Relaxed surfaces of Hf3Au4Sn4 (Pmn21)

Miller indices refer to the conventional cell with roughly a = 9.0 Å, b = 7.8 Å, c = 7.2 Å. A slab's termination, or an adsorbate's site, needn't be the most stable one. Unless it was free, the lattice is the bulk crystal's, which may come from another functional.

A (101) slab (16 Au, 12 Hf and 16 Sn atoms), relaxed in r2SCAN with the first 18 atoms held:
44
Lattice="7.8592 0 0 0 11.4153 0 0 0 25.0926" pbc="T T F"
Hf 0.042 1.988 10.41
Hf 7.817 7.696 10.41
Au 1.285 4.514 10.795
Au 6.574 10.221 10.795
Sn 5.338 0.997 11.7
Hf 3.9 3.868 11.656
Sn 2.522 6.705 11.7
Hf 3.959 9.576 11.656
Au 2.649 0.707 12.078
Au 5.21 6.415 12.078
Sn 1.289 2.9 13.014
Sn 6.571 8.607 13.014
Au 6.574 2.437 13.584
Au 1.285 8.145 13.584
Sn 5.285 4.734 14.267
Sn 2.575 10.441 14.267
Hf 3.959 1.772 14.429
Hf 3.9 7.479 14.429
Sn 6.444 0.898 7.6
Sn 1.415 6.606 7.6
Au 1.27 1.16 8.168
Au 6.589 6.868 8.168
Sn 2.679 3.438 8.505
Sn 5.181 9.146 8.505
Hf 3.88 0.255 9.096
Hf 3.979 5.963 9.096
Au 5.226 2.682 9.48
Au 2.634 8.389 9.48
Sn 6.59 4.925 10.133
Sn 1.269 10.633 10.133
Au 2.636 4.196 14.951
Au 5.223 9.903 14.951
Sn 6.654 0.782 15.872
Hf 0.067 3.475 15.877
Sn 1.205 6.489 15.872
Hf 7.792 9.183 15.877
Au 1.345 0.072 16.556
Au 6.514 5.779 16.556
Hf 3.82 5.641 16.949
Hf 4.039 11.348 16.949
Au 5.289 3.037 17.052
Au 2.57 8.744 17.052
Sn 2.522 2.566 17.398
Sn 5.338 8.273 17.398

A (101) slab (16 Au, 12 Hf and 16 Sn atoms), relaxed in r2SCAN with the first 16 atoms held:
44
Lattice="7.8592 0 0 0 11.4153 0 0 0 26.0287" pbc="T T F"
Sn 5.338 0.997 11.7
Hf 3.9 3.868 11.656
Sn 2.522 6.705 11.7
Hf 3.959 9.576 11.656
Au 2.649 0.707 12.078
Au 5.21 6.415 12.078
Sn 1.289 2.9 13.014
Sn 6.571 8.607 13.014
Au 6.574 2.437 13.584
Au 1.285 8.145 13.584
Sn 5.285 4.734 14.267
Sn 2.575 10.441 14.267
Hf 3.959 1.772 14.429
Hf 3.9 7.479 14.429
Au 2.655 4.166 15.006
Au 5.204 9.873 15.006
Sn 6.487 1.002 7.652
Au 1.311 1.272 8.175
Sn 2.84 3.492 8.316
Au 6.377 7.075 8.291
Sn 4.916 9.286 8.28
Hf 3.865 0.418 9.118
Hf 4.009 5.982 9.218
Au 5.292 2.777 9.514
Au 2.551 8.365 9.496
Sn 6.719 4.999 10.117
Sn 1.224 10.674 10.103
Hf 0.058 2.051 10.453
Hf 7.828 7.775 10.518
Au 1.448 4.434 10.639
Au 6.438 10.172 10.596
Sn 1.143 6.397 15.727
Sn 6.539 0.747 15.833
Hf 0.114 3.355 15.868
Hf 0.118 9.27 16.049
Au 1.316 0.532 16.295
Au 6.537 5.628 16.595
Hf 3.855 5.543 16.996
Hf 3.886 11.335 17.027
Au 5.341 2.966 17.074
Au 2.788 8.207 17.076
Sn 5.532 8.145 17.371
Sn 2.583 2.701 17.522
Sn 1.598 10.197 18.527

A (011) slab (16 Au, 12 Hf and 16 Sn atoms), relaxed in r2SCAN with the first 22 atoms held:
44
Lattice="9.0536 0 0 0 10.4933 0 0 0 24.3709" pbc="T T F"
Sn 2.309 8.366 10.152
Sn 6.744 8.366 10.152
Au 4.527 3.518 10.591
Hf 2.25 5.305 10.634
Hf 6.803 5.305 10.634
Hf 4.527 0.172 10.742
Au 0 3.666 10.748
Sn 2.218 2.107 11.048
Sn 6.836 2.107 11.048
Au 0 7.74 11.498
Au 4.527 7.878 11.663
Sn 4.527 5.291 12.707
Sn 0 5.411 12.922
Au 2.237 0.665 13.303
Au 6.816 0.665 13.303
Hf 2.276 7.565 13.276
Hf 6.777 7.565 13.276
Hf 0 2.412 13.403
Sn 0 9.625 13.516
Sn 4.527 9.823 13.66
Au 2.289 4.893 14.203
Au 6.764 4.893 14.203
Sn 0 5.371 6.798
Sn 0 0.767 7.595
Sn 4.527 1.988 8.071
Sn 4.527 4.963 8.174
Au 2.072 6.302 8.182
Au 6.981 6.302 8.182
Hf 1.59 3.196 8.297
Hf 7.463 3.196 8.297
Hf 0 8.262 8.404
Au 2.296 0.313 8.947
Au 6.757 0.313 8.947
Sn 2.331 2.445 15.54
Sn 6.723 2.445 15.54
Au 4.527 7.852 15.544
Hf 2.331 9.771 15.723
Hf 6.723 9.771 15.723
Hf 4.527 4.938 15.847
Au 0 0.85 16.098
Au 0 8.322 16.089
Au 4.527 0.9 16.329
Sn 2.189 6.678 16.477
Sn 6.864 6.678 16.477

A (010) slab (16 Au, 12 Hf and 16 Sn atoms), relaxed in r2SCAN:
44
Lattice="6.9528 0 0 0 9.0536 0 0 0 30.6335" pbc="T T F"
Hf 3.912 0 8.156
Sn 5.305 2.48 8.466
Sn 5.305 6.574 8.466
Au 2.479 2.244 8.865
Au 2.479 6.81 8.865
Sn 1.585 4.527 9.875
Sn 1.507 0 10.086
Au 5.69 0 10.109
Au 5.782 4.527 10.182
Hf 3.582 2.25 11.325
Hf 3.582 6.804 11.325
Hf 0.038 2.316 11.412
Hf 0.038 6.737 11.412
Au 2.295 4.527 12.547
Au 2.592 0 12.675
Sn 5.381 0 12.825
Sn 5.009 4.527 12.833
Sn 1.747 2.244 13.995
Sn 1.747 6.809 13.995
Au 5.949 2.299 14.056
Au 5.949 6.754 14.056
Hf 3.712 0 15.341
Hf 0.235 4.527 15.292
Au 2.472 2.227 16.578
Sn 5.223 2.282 16.638
Au 2.472 6.826 16.578
Sn 5.223 6.771 16.638
Sn 1.532 0 17.8
Sn 1.905 4.527 17.808
Au 6.069 4.527 17.958
Au 5.771 0 18.087
Hf 3.515 2.211 19.222
Hf 3.515 6.843 19.222
Hf 0.106 2.277 19.309
Hf 0.106 6.777 19.309
Au 2.306 0 20.452
Au 2.214 4.527 20.524
Sn 4.984 4.527 20.548
Sn 5.062 0 20.758
Au 5.955 2.283 21.769
Au 5.955 6.77 21.769
Sn 1.829 2.047 22.168
Sn 1.829 7.007 22.168
Hf 0.436 4.527 22.477

A (111) slab (24 Au, 18 Hf and 24 Sn atoms), relaxed in r2SCAN with the first 22 atoms held:
66
Lattice="10.4933 0 0 4.6069 10.4444 0 0 0 28.2752" pbc="T T F"
Sn 9.884 7.597 12.014
Au 7.36 2.155 12.397
Sn 6.734 4.827 12.382
Hf 9.795 4.536 12.77
Hf 12.142 9.739 12.804
Au 8.549 9.76 12.846
Sn 2.5 4.301 13.113
Sn 9.69 1.445 13.631
Au 4.32 9.266 13.601
Au 11.582 6.531 13.868
Hf 2.195 1.205 14.048
Hf 4.435 6.455 13.999
Sn 5.476 1.149 14.146
Sn 6.734 8.672 14.593
Au 7.222 5.996 14.797
Hf 9.795 8.483 15.04
Au 3.942 3.194 15.077
Hf 7.535 3.241 15.074
Sn 12.994 8.305 15.415
Sn 9.809 5.476 15.702
Au 10.207 2.79 15.883
Au 11.434 10.376 16.261
Sn 13.592 9.555 7.648
Sn 11.194 7.41 7.848
Au 12.074 4.797 8.217
Au 8.754 1.695 8.393
Sn 4.026 3.764 8.407
Hf 3.759 6.748 8.628
Hf 1.451 1.766 8.673
Au 4.115 1.084 8.828
Sn 6.727 6.959 8.836
Au 5.407 9.347 9.281
Sn 9.931 3.806 9.509
Hf 9.045 8.886 9.506
Hf 6.64 3.908 9.642
Sn 6.582 0.891 9.975
Au 11.942 8.67 10.241
Au 8.541 5.861 10.51
Hf 9.593 0.535 10.726
Hf 12.085 5.827 10.773
Sn 2.489 0.396 10.944
Au 4.342 5.056 11.102
Sn 3.951 7.892 11.306
Au 11.387 2.546 11.651
Sn 5.25 5.013 16.491
Sn 2.15 2.248 16.908
Au 7.116 9.947 16.954
Hf 5.238 1.997 17.265
Hf 7.45 7.136 17.347
Au 3.965 7.193 17.359
Sn 8.498 1.627 17.953
Sn 9.568 9.331 18.12
Au 10.112 6.727 18.17
Au 7.031 3.97 18.287
Hf 10.359 4.004 18.44
Hf 12.676 9.08 18.471
Sn 5.176 9.343 18.939
Au 2.655 3.668 19.283
Hf 3.212 0.922 19.364
Hf 5.044 5.675 19.449
Sn 12.56 6.304 19.353
Au 6.287 0.638 19.69
Au 11.02 1.601 19.667
Au 6.864 7.567 20.097
Sn 8.464 5.387 20.204
Sn 5.141 2.986 20.467
